Relaxed crystal structures

Sr5Ga6O14 (Cmc21), relaxed in r2SCAN:
{"group": "Cmc2_1", "cell": {"a": 11.785, "b": 11.484, "c": 10.912}, "sites": [["Sr", "4a", 0, 0.0178, 0], ["Sr", "8b", 0.1425, 0.3248, 0.0398], ["Sr", "8b", 0.1565, 0.3821, 0.4818], ["Ga", "4a", 0, 0.2002, 0.2918], ["Ga", "4a", 0, 0.4958, 0.7661], ["Ga", "8b", 0.1403, 0.1495, 0.7339], ["Ga", "8b", 0.2416, 0.0974, 0.2612], ["O", "4a", 0, 0.1422, 0.663], ["O", "4a", 0, 0.196, 0.1271], ["O", "4a", 0, 0.3553, 0.3384], ["O", "4a", 0, 0.5041, 0.6], ["O", "8b", 0.1278, 0.1383, 0.3694], ["O", "8b", 0.1275, 0.4386, 0.8486], ["O", "8b", 0.1544, 0.1489, 0.8991], ["O", "8b", 0.2176, 0.2762, 0.6646], ["O", "8b", 0.2179, 0.0248, 0.6535]]}

Cd5Ga6O14 (Cmc21), relaxed in r2SCAN:
{"group": "Cmc2_1", "cell": {"a": 11.466, "b": 11.18, "c": 10.289}, "sites": [["Cd", "4a", 0, 0.0308, 0], ["Cd", "8b", 0.1374, 0.3152, 0.0492], ["Cd", "8b", 0.1618, 0.4011, 0.4996], ["Ga", "4a", 0, 0.2001, 0.3146], ["Ga", "4a", 0, 0.4978, 0.786], ["Ga", "8b", 0.1428, 0.1446, 0.7349], ["Ga", "8b", 0.2429, 0.0969, 0.2738], ["O", "4a", 0, 0.1097, 0.6673], ["O", "4a", 0, 0.1999, 0.1366], ["O", "4a", 0, 0.3555, 0.3759], ["O", "4a", 0, 0.5077, 0.6121], ["O", "8b", 0.1244, 0.1221, 0.3859], ["O", "8b", 0.1264, 0.4304, 0.8734], ["O", "8b", 0.1576, 0.1472, 0.9124], ["O", "8b", 0.2154, 0.2787, 0.6627], ["O", "8b", 0.2391, 0.0297, 0.6592]]}

Cd5Al6O14 (Cmc21), relaxed in r2SCAN:
{"group": "Cmc2_1", "cell": {"a": 11.228, "b": 10.963, "c": 10.087}, "sites": [["Cd", "4a", 0, 0.0274, 0], ["Cd", "8b", 0.1369, 0.3152, 0.0448], ["Cd", "8b", 0.1618, 0.3982, 0.4968], ["Al", "4a", 0, 0.2016, 0.3124], ["Al", "4a", 0, 0.4972, 0.7861], ["Al", "8b", 0.1435, 0.1425, 0.7308], ["Al", "8b", 0.2442, 0.1005, 0.2707], ["O", "4a", 0, 0.1201, 0.6708], ["O", "4a", 0, 0.1981, 0.1383], ["O", "4a", 0, 0.356, 0.3621], ["O", "4a", 0, 0.5033, 0.6139], ["O", "8b", 0.1259, 0.1297, 0.3762], ["O", "8b", 0.1263, 0.43, 0.8632], ["O", "8b", 0.1575, 0.1454, 0.9049], ["O", "8b", 0.2153, 0.2751, 0.6667], ["O", "8b", 0.2305, 0.0237, 0.6615]]}

Mg5Ga6O14 (Cmc21), relaxed in r2SCAN:
{"group": "Cmc2_1", "cell": {"a": 11.282, "b": 10.95, "c": 9.934}, "sites": [["Mg", "4a", 0, 0.0032, 0], ["Mg", "8b", 0.1445, 0.2655, 0.0713], ["Mg", "8b", 0.1417, 0.4285, 0.5758], ["Ga", "4a", 0, 0.2311, 0.3521], ["Ga", "4a", 0, 0.4709, 0.8606], ["Ga", "8b", 0.1421, 0.1377, 0.7583], ["Ga", "8b", 0.2455, 0.1023, 0.3249], ["O", "4a", 0, 0.0879, 0.6848], ["O", "4a", 0, 0.2451, 0.172], ["O", "4a", 0, 0.3772, 0.4415], ["O", "4a", 0, 0.4422, 0.6881], ["O", "8b", 0.1175, 0.1352, 0.424], ["O", "8b", 0.1341, 0.4137, 0.9527], ["O", "8b", 0.1396, 0.1288, 0.9434], ["O", "8b", 0.2151, 0.2803, 0.6907], ["O", "8b", 0.2535, 0.0238, 0.7048]]}

Pb5Ga6O14 (Cmc21), relaxed in r2SCAN:
{"group": "Cmc2_1", "cell": {"a": 11.862, "b": 11.665, "c": 11.051}, "sites": [["Pb", "4a", 0, 0.0006, 0], ["Pb", "8b", 0.1433, 0.2999, 0.0195], ["Pb", "8b", 0.1519, 0.4016, 0.4697], ["Ga", "4a", 0, 0.204, 0.2849], ["Ga", "4a", 0, 0.4972, 0.7451], ["Ga", "8b", 0.1389, 0.1542, 0.723], ["Ga", "8b", 0.2335, 0.0955, 0.2499], ["O", "4a", 0, 0.1729, 0.6545], ["O", "4a", 0, 0.1968, 0.118], ["O", "4a", 0, 0.3588, 0.3261], ["O", "4a", 0, 0.5002, 0.5822], ["O", "8b", 0.1243, 0.1391, 0.3585], ["O", "8b", 0.1304, 0.4458, 0.8224], ["O", "8b", 0.1503, 0.1445, 0.8886], ["O", "8b", 0.2305, 0.2728, 0.6626], ["O", "8b", 0.1923, 0.0207, 0.6471]]}

Hg5Ga6O14 (Cmc21), relaxed in r2SCAN:
{"group": "Cmc2_1", "cell": {"a": 11.382, "b": 11.638, "c": 10.482}, "sites": [["Hg", "4a", 0, 0.0118, 0], ["Hg", "8b", 0.1333, 0.3, 0.0287], ["Hg", "8b", 0.1628, 0.4039, 0.4907], ["Ga", "4a", 0, 0.2246, 0.3119], ["Ga", "4a", 0, 0.4701, 0.7724], ["Ga", "8b", 0.1492, 0.1274, 0.7308], ["Ga", "8b", 0.2354, 0.1195, 0.2709], ["O", "4a", 0, 0.1132, 0.6683], ["O", "4a", 0, 0.1952, 0.1381], ["O", "4a", 0, 0.3815, 0.3349], ["O", "4a", 0, 0.4484, 0.6008], ["O", "8b", 0.126, 0.1562, 0.3894], ["O", "8b", 0.1261, 0.4063, 0.8617], ["O", "8b", 0.1587, 0.1204, 0.9076], ["O", "8b", 0.228, 0.255, 0.6682], ["O", "8b", 0.2276, 0.0033, 0.6643]]}

Cd5Fe6O14 (Cmc21), relaxed in r2SCAN:
{"group": "Cmc2_1", "cell": {"a": 11.567, "b": 11.333, "c": 10.284}, "sites": [["Cd", "4a", 0, 0.0348, 0], ["Cd", "8b", 0.1407, 0.3095, 0.0492], ["Cd", "8b", 0.1583, 0.4049, 0.5035], ["Fe", "4a", 0, 0.1992, 0.3167], ["Fe", "4a", 0, 0.4935, 0.7897], ["Fe", "8b", 0.1436, 0.1412, 0.735], ["Fe", "8b", 0.243, 0.0973, 0.2753], ["O", "4a", 0, 0.0985, 0.6735], ["O", "4a", 0, 0.2023, 0.1337], ["O", "4a", 0, 0.3562, 0.3715], ["O", "4a", 0, 0.4959, 0.6132], ["O", "8b", 0.1224, 0.1185, 0.3851], ["O", "8b", 0.1268, 0.4265, 0.878], ["O", "8b", 0.1612, 0.1429, 0.9154], ["O", "8b", 0.2128, 0.2783, 0.6618], ["O", "8b", 0.2459, 0.0313, 0.6599]]}

Ca5Ga6O14 (Cm), relaxed in r2SCAN:
{"group": "Cm", "cell": {"a": 11.147, "b": 11.601, "c": 6.245, "beta": 122.85}, "sites": [["Ca", "2a", 0.327, 0, 0], ["Ca", "4b", 0.6577, 0.1429, 0.1205], ["Ca", "4b", 0.9118, 0.1584, 1.0068], ["Ga", "2a", 0.9734, 0, 0.5966], ["Ga", "2a", 0.6683, 0, 0.5998], ["Ga", "4b", 0.3188, 0.143, 0.4925], ["Ga", "4b", 0.0733, 0.2363, 0.5602], ["O", "2a", 0.8665, 0, 0.7454], ["O", "4b", 0.1037, 0.1184, 0.7738], ["O", "4b", 0.6596, 0.1333, 0.7535], ["O", "4b", 0.4069, 0.1627, 0.8346], ["O", "2a", 0.3174, 0, 0.3691], ["O", "2a", 0.5773, 0, 0.2612], ["O", "2a", 0.8609, 0, 0.2464], ["O", "4b", 0.1345, 0.2056, 0.3429], ["O", "4b", 0.3794, 0.2405, 0.3277]]}

Ca5Ga6O14 (Cc), relaxed in r2SCAN:
{"group": "Cc", "cell": {"a": 39.489, "b": 5.806, "c": 5.489, "beta": 90.84}, "sites": [["Ca", "4a", 0.961, 0.7066, 0.489], ["Ca", "4a", 0.0377, 0.7871, 0.4998], ["Ca", "4a", 0.1417, 0.8251, 0.6065], ["Ca", "4a", 0.2274, 0.8374, 0.5058], ["Ca", "4a", 0.3146, 0.8524, 0.5469], ["Ga", "4a", -0.0007, 0.7525, 0.0105], ["Ga", "4a", 0.0878, 0.6658, 0.9791], ["Ga", "4a", 0.1898, 0.6442, 0.0456], ["Ga", "4a", 0.2734, 0.6299, -0.0522], ["Ga", "4a", 0.3531, 0.6285, 0.1079], ["Ga", "4a", 0.4118, 0.655, 0.4488], ["O", "4a", 0.9921, 0.0059, 0.2625], ["O", "4a", 0.0033, 0.492, 0.2617], ["O", "4a", 0.9463, 0.6721, 1.054], ["O", "4a", 0.0483, 0.8208, 0.0537], ["O", "4a", 0.0872, 0.6211, 0.6327], ["O", "4a", 0.1269, 0.8177, 0.0212], ["O", "4a", 0.193, 0.1131, 0.3409], ["O", "4a", 0.1765, 0.6114, 0.3659], ["O", "4a", 0.2368, 0.5627, 0.1432], ["O", "4a", 0.27, 0.0881, 0.3073], ["O", "4a", 0.3029, 0.5528, 0.2157], ["O", "4a", 0.3428, 0.8531, -0.0917], ["O", "4a", 0.3636, 0.6495, 0.4426], ["O", "4a", 0.411, 0.6281, 0.11]]}
